Relaxed structures from a DFT study of Ga on Si's site at the extrinsic stacking fault on (111) in Si (Fd-3m)

They can include metastable forms, forms that only their symmetry keeps from distorting, and reference structures, such as a clean host or a free molecule. Many lattices were held, and may come from another functional. Learned potentials proposed many of the starting structures, and made any amorphous part.

A periodic cell with the fault and a point defect at one site (1 Ga and 239 Si atoms), relaxed in r2SCAN:
240
Lattice="11.54 -6.6626 0 0 13.3252 0 0 0 31.4439" pbc="T T T"
Si 5.767 -3.329 2.334
Si 9.617 -3.33 2.337
Si 0 0.001 2.339
Si 3.847 0.001 2.337
Si 7.694 0 2.339
Si 1.924 3.332 2.337
Si 5.773 3.334 2.334
Si 9.617 3.331 2.336
Si 0 6.66 2.333
Si 3.847 6.663 2.339
Si 7.693 6.663 2.337
Si 1.924 9.994 2.337
Si 7.69 -4.439 3.116
Si 1.924 -1.11 3.124
Si 5.77 -1.11 3.124
Si 9.617 -1.11 3.124
Si 0 2.222 3.123
Si 3.851 2.224 3.115
Si 7.694 2.222 3.124
Si 1.923 5.552 3.124
Si 5.77 5.553 3.124
Si 9.616 5.552 3.123
Si 0 8.879 3.115
Si 3.846 8.884 3.124
Si 7.689 -4.439 5.467
Si 1.923 -1.11 5.478
Si 5.77 -1.111 5.48
Si 9.617 -1.111 5.48
Si 0.001 2.22 5.477
Si 3.853 2.224 5.467
Si 7.694 2.221 5.48
Si 1.924 5.551 5.48
Si 5.771 5.552 5.48
Si 9.618 5.552 5.477
Si 0.001 8.877 5.466
Si 3.847 8.884 5.48
Si 9.607 -5.547 6.253
Si 3.846 -2.221 6.267
Si 7.694 -2.222 6.264
Si 1.934 1.116 6.253
Si 5.77 1.111 6.264
Si 9.618 1.11 6.265
Si 0.001 4.441 6.267
Si 3.848 4.441 6.264
Si 7.695 4.442 6.266
Si 1.923 7.773 6.264
Si 5.771 7.774 6.264
Si 0.001 11.092 6.253
Si 9.625 -5.557 8.6
Si 3.846 -2.221 8.623
Si 7.698 -2.225 8.62
Si 1.917 1.105 8.6
Si 5.766 1.107 8.62
Si 9.618 1.115 8.621
Si 0.001 4.439 8.622
Si 3.843 4.438 8.62
Si 7.696 4.442 8.622
Si 1.923 7.777 8.62
Si 5.775 7.77 8.62
Si 0.001 11.112 8.6
Si 5.772 -3.333 9.405
Si 9.62 -3.34 9.409
Si 0.001 -0.001 9.375
Si 3.84 0.001 9.409
Si 7.694 -0.001 9.401
Si 1.922 3.322 9.409
Si 5.77 3.33 9.405
Si 9.623 3.337 9.409
Si 0.001 6.663 9.405
Si 3.847 6.662 9.401
Si 7.702 6.664 9.408
Si 1.918 9.999 9.409
Ga 0.001 -0.002 11.745
Si 9.627 -3.323 11.764
Si 3.853 -0.015 11.764
Si 7.695 -0.001 11.754
Si 1.915 3.34 11.765
Si 5.765 3.327 11.759
Si 9.605 3.333 11.765
Si 7.69 6.649 11.763
Si 0.001 6.667 11.759
Si 3.847 6.661 11.754
Si 1.938 9.995 11.765
Si 5.776 9.989 11.759
Si 7.703 -4.448 12.546
Si 5.782 -1.113 12.545
Si 9.613 -1.103 12.545
Si 3.839 2.214 12.546
Si 7.689 2.212 12.545
Si 1.928 5.559 12.545
Si 5.762 5.55 12.545
Si 0.001 8.891 12.546
Si 3.854 8.874 12.545
Si 1.945 -1.124 12.561
Si 0.001 2.242 12.562
Si 9.597 5.539 12.561
Si 7.697 -4.445 14.919
Si 5.772 -1.113 14.917
Si 9.617 -1.112 14.917
Si 0.001 2.232 14.919
Si 3.845 2.217 14.919
Si 7.694 2.218 14.917
Si 5.77 5.55 14.917
Si 9.607 5.543 14.918
Si 1.925 5.551 14.917
Si 0.001 8.885 14.918
Si 3.847 8.881 14.917
Si 1.936 12.206 14.919
Si 9.618 -3.332 15.716
Si 0.001 -0.002 15.697
Si 3.849 -0.003 15.716
Si 7.694 -0.002 15.71
Si 1.924 3.331 15.716
Si 5.77 3.328 15.708
Si 9.616 3.329 15.716
Si 0.001 6.662 15.708
Si 3.848 6.66 15.71
Si 7.693 6.659 15.715
Si 1.926 9.992 15.716
Si 5.773 9.991 15.708
Si 0 13.324 18.048
Si 9.614 -3.332 18.063
Si 3.85 0 18.063
Si 7.694 -0.002 18.06
Si 1.927 3.331 18.063
Si 5.771 3.33 18.059
Si 9.618 3.326 18.063
Si 0 6.66 18.059
Si 3.847 6.661 18.061
Si 7.691 6.663 18.062
Si 1.923 9.988 18.063
Si 5.77 9.992 18.059
Si 1.922 1.108 18.847
Si 0 4.439 18.85
Si 7.694 4.44 18.85
Si 9.619 7.77 18.847
Si 0.001 11.104 18.847
Si 3.847 11.102 18.85
Si 7.691 -2.222 18.853
Si 5.772 1.11 18.853
Si 9.617 1.106 18.853
Si 3.85 4.44 18.853
Si 1.923 7.769 18.853
Si 5.769 7.772 18.852
Si 9.616 -5.553 21.22
Si 3.846 -2.222 21.222
Si 7.691 -2.221 21.224
Si 1.923 1.109 21.22
Si 5.771 1.11 21.224
Si 9.617 1.108 21.224
Si -0.001 4.441 21.222
Si 3.848 4.441 21.224
Si 7.693 4.441 21.222
Si 1.923 7.771 21.224
Si 5.768 7.773 21.224
Si 0 11.103 21.22
Si 9.616 -3.333 22.011
Si 0 -0.001 22.01
Si 3.846 -0.001 22.011
Si 7.693 -0.001 22.014
Si 1.923 3.33 22.011
Si 5.771 3.331 22.013
Si 9.617 3.33 22.011
Si 0 6.66 22.013
Si 3.846 6.662 22.014
Si 7.693 6.662 22.011
Si 1.923 9.993 22.011
Si 5.769 9.993 22.014
Si 5.769 -3.331 24.365
Si 9.615 -3.332 24.363
Si -0.001 0 24.362
Si 3.846 0 24.363
Si 7.692 0 24.365
Si 1.922 3.331 24.363
Si 5.769 3.332 24.365
Si 9.616 3.331 24.363
Si -0.001 6.662 24.365
Si 3.846 6.663 24.365
Si 7.692 6.663 24.363
Si 1.922 9.994 24.363
Si 7.692 -4.442 25.149
Si 1.922 -1.11 25.147
Si 5.769 -1.11 25.149
Si 9.616 -1.111 25.148
Si -0.001 2.22 25.147
Si 3.846 2.221 25.148
Si 7.693 2.221 25.149
Si 1.922 5.552 25.148
Si 5.769 5.553 25.149
Si 9.616 5.552 25.147
Si -0.001 8.884 25.148
Si 3.845 8.884 25.149
Si 7.692 -4.441 27.503
Si 1.922 -1.109 27.501
Si 5.769 -1.109 27.503
Si 9.615 -1.11 27.502
Si -0.001 2.221 27.501
Si 3.846 2.222 27.503
Si 7.692 2.222 27.503
Si 1.922 5.553 27.502
Si 5.769 5.553 27.503
Si 9.616 5.554 27.501
Si -0.001 8.885 27.502
Si 3.845 8.885 27.503
Si 9.616 -5.551 28.288
Si 3.845 -2.219 28.286
Si 7.692 -2.22 28.288
Si 1.922 1.111 28.287
Si 5.769 1.112 28.288
Si 9.616 1.111 28.287
Si -0.001 4.442 28.286
Si 3.846 4.443 28.288
Si 7.693 4.443 28.286
Si 11.539 4.443 28.287
Si 1.922 7.774 28.287
Si 5.769 7.774 28.288
Si 9.616 -5.551 30.642
Si 3.845 -2.219 30.64
Si 7.692 -2.219 30.642
Si 1.923 1.112 30.642
Si 5.77 1.112 30.642
Si 9.616 1.111 30.642
Si -0.001 4.442 30.639
Si 3.846 4.443 30.642
Si 7.693 4.444 30.64
Si 1.923 7.774 30.642
Si 5.769 7.774 30.642
Si -0.001 11.106 30.642
Si 5.768 -3.329 31.425
Si 9.616 -3.33 31.426
Si -0.001 0.001 31.428
Si 3.846 0.001 31.427
Si 7.693 0.001 31.428
Si 1.922 3.333 31.426
Si 5.771 3.334 31.424
Si 9.616 3.333 31.426
Si -0.001 6.662 31.424
Si 3.846 6.664 31.428
Si 7.693 6.664 31.427
Si 1.923 9.995 31.426

A periodic cell with the fault and a point defect at one site (1 Ga and 239 Si atoms), relaxed in r2SCAN:
240
Lattice="11.54 -6.6626 0 0 13.3252 0 0 0 31.4439" pbc="T T T"
Si 9.608 -3.331 2.341
Si 0.008 0.003 2.343
Si 3.847 -0.023 2.327
Si 7.686 0.003 2.342
Si 11.534 0.006 2.34
Si 1.905 3.341 2.327
Si 5.789 3.341 2.327
Si 9.626 3.332 2.34
Si 3.848 6.652 2.342
Si 7.7 6.668 2.34
Si 1.92 9.983 2.34
Si 5.774 9.984 2.34
Si 7.694 -4.443 3.124
Si 11.536 -4.43 3.116
Si 5.762 -1.123 3.115
Si 9.612 -1.109 3.122
Ga 3.847 2.22 3.128
Si 7.699 2.233 3.116
Si 1.911 5.549 3.115
Si 5.784 5.549 3.116
Si 9.622 5.554 3.122
Si 0 8.882 3.124
Si 3.847 8.877 3.122
Si 1.932 12.202 3.116
Si 7.693 -4.442 5.479
Si 1.926 -1.104 5.474
Si 5.768 -1.104 5.474
Si 9.616 -1.111 5.478
Si 0.008 2.218 5.474
Si 3.847 2.22 5.503
Si 7.686 2.218 5.474
Si 1.929 5.545 5.474
Si 5.764 5.545 5.474
Si 9.618 5.552 5.478
Si 0 8.883 5.479
Si 3.847 8.881 5.478
Si 9.621 -5.551 6.262
Si 3.847 -2.22 6.261
Si 7.689 -2.219 6.262
Si 1.931 1.114 6.281
Si 5.763 1.114 6.281
Si 9.613 1.112 6.262
Si 0.002 4.44 6.261
Si 3.847 4.431 6.281
Si 7.692 4.44 6.261
Si 1.924 7.767 6.262
Si 5.77 7.767 6.262
Si 0.005 11.107 6.262
Si 9.617 -5.553 8.618
Si 3.847 -2.22 8.616
Si 7.694 -2.22 8.618
Si 1.914 1.105 8.628
Si 5.78 1.105 8.628
Si 9.617 1.11 8.618
Si 0.001 4.441 8.617
Si 7.693 4.441 8.617
Si 3.847 4.453 8.628
Si 1.924 7.773 8.618
Si 5.769 7.773 8.618
Si -0.001 11.105 8.618
Si 5.77 -3.331 9.403
Si 9.617 -3.332 9.403
Si 3.847 0.001 9.404
Si 7.699 -0.003 9.414
Si 1.924 3.331 9.404
Si 5.769 3.33 9.404
Si 9.616 3.331 9.403
Si 0.001 6.662 9.403
Si 3.847 6.668 9.414
Si 7.693 6.662 9.403
Si 11.535 6.66 9.414
Si 1.924 9.994 9.403
Si 5.77 -3.33 11.756
Si 9.617 -3.331 11.756
Si 3.847 -0.001 11.756
Si 7.698 -0.002 11.763
Si 1.922 3.333 11.756
Si 5.771 3.333 11.756
Si 9.616 3.332 11.756
Si 0 6.663 11.756
Si 3.847 6.668 11.763
Si 7.693 6.663 11.756
Si 11.536 6.661 11.763
Si 1.923 9.995 11.756
Si 7.694 -4.441 12.547
Si 1.923 -1.11 12.547
Si 5.771 -1.11 12.548
Si 0 2.221 12.547
Si 3.847 2.221 12.545
Si 7.694 2.221 12.548
Si 1.924 5.554 12.548
Si 5.77 5.553 12.548
Si 0 8.884 12.547
Si 9.62 -1.112 12.551
Si 9.614 5.551 12.551
Si 3.847 8.888 12.551
Si 7.693 -4.441 14.919
Si 1.923 -1.11 14.919
Si 5.77 -1.11 14.92
Si 9.618 -1.11 14.922
Si -0.001 2.222 14.919
Si 3.846 2.222 14.917
Si 7.694 2.222 14.92
Si 1.923 5.554 14.92
Si 5.77 5.554 14.92
Si 9.615 5.553 14.922
Si 0 8.885 14.919
Si 3.847 8.886 14.922
Si 5.771 -3.33 15.71
Si 9.617 -3.331 15.71
Si 0 0.001 15.708
Si 3.847 0.001 15.708
Si 7.694 0.001 15.709
Si 1.923 3.333 15.708
Si 5.77 3.332 15.708
Si 9.617 3.332 15.71
Si 0.001 6.664 15.71
Si 3.847 6.664 15.709
Si 7.693 6.664 15.71
Si 1.923 9.996 15.71
Si 5.77 -3.33 18.06
Si 9.617 -3.33 18.059
Si 0 0.001 18.058
Si 3.846 0.001 18.057
Si 7.693 0.001 18.059
Si 1.923 3.333 18.057
Si 5.77 3.333 18.057
Si 9.616 3.332 18.059
Si 0 6.664 18.059
Si 3.846 6.664 18.059
Si 7.693 6.664 18.059
Si 1.923 9.996 18.059
Si 9.616 -5.551 18.848
Si 3.847 -2.219 18.848
Si 7.693 -2.22 18.849
Si 1.923 1.112 18.847
Si 5.769 1.112 18.847
Si 9.617 1.112 18.849
Si 0 4.443 18.848
Si 3.846 4.443 18.847
Si 7.693 4.443 18.848
Si 1.923 7.775 18.849
Si 5.77 7.774 18.849
Si 0 11.106 18.848
Si 9.617 -5.551 21.22
Si 3.847 -2.22 21.221
Si 7.693 -2.22 21.22
Si 1.924 1.112 21.218
Si 5.769 1.112 21.219
Si 9.617 1.111 21.22
Si 0 4.443 21.22
Si 3.847 4.442 21.218
Si 7.693 4.442 21.22
Si 1.923 7.774 21.22
Si 5.77 7.774 21.22
Si 0 11.105 21.22
Si 5.77 -3.33 22.01
Si 9.617 -3.331 22.01
Si 0.001 0.001 22.008
Si 3.847 0.001 22.01
Si 7.692 0.001 22.008
Si 1.924 3.332 22.01
Si 5.77 3.332 22.01
Si 9.617 3.332 22.01
Si 0 6.663 22.01
Si 3.847 6.662 22.008
Si 7.693 6.663 22.01
Si 1.923 9.995 22.01
Si 5.77 -3.331 24.362
Si 9.617 -3.331 24.362
Si 0.002 0.001 24.359
Si 3.847 0.001 24.362
Si 7.692 0.001 24.359
Si 1.924 3.331 24.362
Si 5.77 3.331 24.362
Si 9.617 3.331 24.362
Si 0 6.663 24.362
Si 3.847 6.661 24.359
Si 7.693 6.663 24.362
Si 1.923 9.994 24.362
Si 7.694 -4.442 25.148
Si 1.923 -1.11 25.147
Si 5.77 -1.11 25.147
Si 9.614 -1.109 25.143
Si 0.001 2.221 25.147
Si 7.693 2.221 25.147
Si 1.924 5.552 25.147
Si 5.77 5.552 25.147
Si 9.619 5.554 25.143
Si 0 8.884 25.148
Si 3.847 8.881 25.143
Si 3.847 2.221 25.15
Si 7.694 -4.442 27.503
Si 1.925 -1.11 27.501
Si 5.77 -1.11 27.501
Si 9.612 -1.108 27.496
Si 0.002 2.22 27.502
Si 3.847 2.22 27.505
Si 7.693 2.221 27.501
Si 1.924 5.55 27.501
Si 5.77 5.551 27.501
Si 9.622 5.554 27.495
Si 0.001 8.883 27.503
Si 3.847 8.877 27.496
Si 9.618 -5.552 28.288
Si 7.693 -2.221 28.288
Si 11.534 -2.218 28.278
Si 1.924 1.11 28.294
Si 5.771 1.11 28.294
Si 9.616 1.111 28.288
Si 3.847 4.441 28.294
Si 7.7 4.445 28.278
Si 1.924 7.771 28.288
Si 5.77 7.771 28.288
Si 0.001 11.105 28.288
Si 3.847 11.097 28.278
Si 9.619 -5.552 30.643
Si 7.693 -2.221 30.643
Si 11.536 -2.219 30.627
Si 1.929 1.112 30.65
Si 5.766 1.112 30.649
Si 9.616 1.11 30.643
Si 3.847 4.434 30.649
Si 7.699 4.443 30.627
Si 1.924 7.77 30.643
Si 5.77 7.77 30.643
Si 0.002 11.105 30.643
Si 3.847 11.098 30.627
Si 9.617 -3.33 31.428
Si 0.003 0.001 31.431
Si 3.848 -0.019 31.43
Si 7.691 0 31.431
Si 1.909 3.339 31.43
Si 5.786 3.339 31.43
Si 9.617 3.332 31.428
Si -0.001 6.66 31.428
Si 3.847 6.658 31.43
Si 7.696 6.661 31.428
Si 1.926 9.992 31.428
Si 5.769 9.992 31.428

A periodic cell with the fault and a point defect at one site (1 Ga and 239 Si atoms), relaxed in r2SCAN:
240
Lattice="11.54 -6.6626 0 0 13.3252 0 0 0 31.4439" pbc="T T T"
Si 5.771 -3.33 2.338
Si 9.623 -3.336 2.334
Si 3.841 -0.001 2.334
Si 7.695 0.001 2.339
Si 1.919 3.327 2.335
Si 5.772 3.333 2.337
Si 9.62 3.34 2.334
Si 0.001 6.662 2.337
Si 3.848 6.664 2.339
Si 7.702 6.662 2.333
Si 1.922 10.002 2.334
Si 0.001 0.001 2.365
Si 7.696 -4.442 3.121
Si 1.917 -1.105 3.141
Si 5.767 -1.108 3.122
Si 9.618 -1.114 3.122
Si 0.001 2.213 3.141
Si 3.846 2.221 3.12
Si 7.699 2.225 3.122
Si 1.924 5.549 3.122
Si 5.776 5.555 3.122
Si 9.625 5.557 3.142
Si 0.001 8.886 3.12
Si 3.844 8.887 3.122
Si 7.695 -4.442 5.476
Si 1.934 -1.116 5.489
Si 5.77 -1.111 5.478
Si 9.618 -1.11 5.478
Si 0.001 2.233 5.489
Si 3.847 2.221 5.476
Si 7.693 2.222 5.478
Si 9.608 5.547 5.489
Si 1.923 5.553 5.478
Si 5.771 5.551 5.478
Si 0.001 8.885 5.476
Si 3.848 8.884 5.478
Si 9.618 -5.552 6.265
Si 3.853 -2.224 6.275
Si 7.695 -2.221 6.263
Si 1.923 1.11 6.265
Si 5.77 1.11 6.263
Si 9.617 1.112 6.263
Si 0.001 4.448 6.275
Si 3.847 4.441 6.263
Si 7.689 4.439 6.275
Si 1.924 7.774 6.263
Si 5.771 7.773 6.263
Si 0.001 11.106 6.266
Si 9.616 -5.552 8.619
Si 3.851 -2.224 8.626
Si 7.693 -2.221 8.619
Si 1.924 1.111 8.619
Si 5.77 1.11 8.619
Si 9.616 1.111 8.619
Si 0 4.446 8.626
Si 3.846 4.441 8.618
Si 7.689 4.439 8.626
Si 1.923 7.773 8.619
Si 5.77 7.773 8.618
Si 0 11.103 8.62
Si 5.773 -3.333 9.409
Si 9.617 -3.331 9.405
Si 0 0 9.403
Si 3.847 0 9.406
Si 7.693 0 9.404
Si 1.923 3.332 9.405
Si 5.767 3.329 9.409
Si 9.616 3.331 9.406
Si 0 6.666 9.408
Si 3.847 6.662 9.404
Si 7.693 6.662 9.405
Si 1.924 9.993 9.406
Si 5.771 -3.333 11.76
Si 9.615 -3.332 11.757
Si -0.001 -0.001 11.755
Si 3.846 -0.001 11.758
Si 7.692 -0.001 11.757
Si 1.923 3.331 11.757
Si 5.768 3.33 11.76
Si 9.616 3.33 11.758
Si -0.001 6.664 11.759
Si 3.846 6.662 11.757
Si 7.692 6.662 11.757
Si 1.923 9.993 11.758
Si 7.693 -4.443 12.549
Si 1.922 -1.111 12.546
Si 5.769 -1.111 12.548
Si 9.616 -1.111 12.547
Si -0.001 2.22 12.546
Si 3.845 2.22 12.549
Si 7.692 2.22 12.548
Si 1.923 5.552 12.547
Si 5.769 5.551 12.548
Si 9.616 5.551 12.546
Si -0.001 8.884 12.549
Si 3.846 8.883 12.548
Si 11.538 -4.443 14.918
Si 5.769 -1.112 14.92
Si 9.615 -1.111 14.919
Si 3.845 2.22 14.92
Si 7.692 2.22 14.92
Si 11.539 2.22 14.92
Si 1.922 5.551 14.919
Si 5.768 5.551 14.92
Si 9.615 5.551 14.918
Si 3.845 8.882 14.92
Si 7.692 8.882 14.92
Si 1.922 12.214 14.919
Si 9.615 -3.332 15.708
Si 3.845 -0.001 15.709
Si 7.692 -0.001 15.709
Si 11.539 -0.001 15.709
Si 1.922 3.33 15.708
Si 5.768 3.33 15.709
Si 9.615 3.331 15.708
Si 3.845 6.662 15.709
Si 7.692 6.661 15.708
Si 11.538 6.662 15.708
Si 1.922 9.993 15.709
Si 5.769 9.993 15.709
Si 11.539 -6.663 18.058
Si 9.615 -3.332 18.058
Si 3.845 0 18.058
Si 7.692 -0.001 18.059
Si 1.922 3.33 18.058
Si 5.769 3.33 18.059
Si 9.616 3.331 18.058
Si -0.001 6.662 18.058
Si 3.845 6.662 18.059
Si 7.692 6.662 18.058
Si 1.922 9.993 18.058
Si 5.769 9.993 18.059
Si 7.693 -2.222 18.848
Si 11.539 -2.222 18.846
Si 1.922 1.11 18.848
Si 5.769 1.109 18.848
Si 9.615 1.11 18.848
Si 3.845 4.441 18.848
Si 7.693 4.441 18.846
Si 11.539 4.441 18.848
Si 1.922 7.773 18.848
Si 5.769 7.772 18.848
Si 9.616 7.772 18.848
Si 3.845 11.104 18.846
Si 9.617 -5.552 21.22
Si 3.845 -2.22 21.217
Si 7.693 -2.221 21.22
Si 1.923 1.11 21.22
Si 5.77 1.11 21.22
Si 9.616 1.11 21.22
Si 0 4.44 21.217
Si 3.846 4.442 21.22
Si 7.695 4.443 21.217
Si 1.923 7.773 21.22
Si 5.77 7.773 21.22
Si 0 11.105 21.22
Si 5.767 -3.33 22.006
Si 9.617 -3.331 22.01
Si -0.001 0 22.013
Si 3.846 0 22.01
Si 7.693 0 22.011
Si 1.923 3.331 22.01
Si 5.772 3.333 22.006
Si 9.616 3.331 22.01
Si 0 6.66 22.006
Si 3.846 6.662 22.011
Si 7.693 6.662 22.01
Si 1.923 9.994 22.009
Si 5.766 -3.328 24.357
Si 9.618 -3.332 24.362
Si 0.001 0.001 24.366
Si 3.846 0.001 24.362
Si 7.694 0 24.363
Si 1.924 3.331 24.362
Si 5.775 3.334 24.356
Si 9.618 3.332 24.362
Si 0.001 6.658 24.356
Si 3.847 6.663 24.364
Si 7.695 6.663 24.362
Si 1.923 9.995 24.362
Si 7.688 -4.438 25.138
Si 5.77 -1.109 25.148
Si 9.617 -1.111 25.148
Si 3.854 2.225 25.138
Si 7.695 2.222 25.148
Si 1.924 5.551 25.148
Si 5.772 5.553 25.148
Si 0.001 8.877 25.138
Si 3.846 8.884 25.148
Si 1.924 -1.11 25.153
Si 0.001 2.221 25.154
Si 9.617 5.552 25.153
Si 7.69 -4.438 27.488
Si 1.92 -1.107 27.507
Si 5.77 -1.109 27.503
Si 9.618 -1.111 27.503
Si 0.002 2.216 27.509
Si 3.853 2.224 27.488
Si 7.696 2.223 27.503
Si 1.925 5.551 27.503
Si 5.773 5.554 27.503
Si 9.623 5.556 27.509
Si 0.001 8.879 27.487
Si 3.846 8.885 27.503
Si 9.603 -5.543 28.29
Si 3.845 -2.218 28.291
Si 7.693 -2.221 28.288
Si 1.94 1.12 28.29
Si 5.772 1.113 28.288
Si 9.62 1.11 28.288
Si 0.001 4.439 28.29
Si 3.85 4.441 28.288
Si 7.698 4.444 28.29
Si 1.923 7.773 28.288
Si 5.771 7.776 28.287
Si 0.002 11.088 28.29
Si 9.6 -5.541 30.631
Si 3.84 -2.215 30.647
Si 7.689 -2.213 30.645
Si 1.944 1.122 30.632
Si 5.781 1.113 30.644
Si 9.615 1.102 30.644
Si 0.002 4.433 30.646
Si 3.854 4.45 30.645
Si 7.704 4.447 30.646
Si 1.928 7.765 30.644
Si 5.762 7.776 30.644
Si 0.002 11.084 30.632
Si 5.766 -3.328 31.426
Si 9.604 -3.333 31.42
Ga 0.002 0.001 31.434
Si 3.853 0.014 31.42
Si 7.695 0.001 31.428
Si 1.939 3.33 31.421
Si 5.777 3.335 31.426
Si 9.627 3.321 31.42
Si 0.002 6.658 31.426
Si 3.848 6.664 31.428
Si 7.69 6.677 31.419
Si 1.915 9.984 31.419
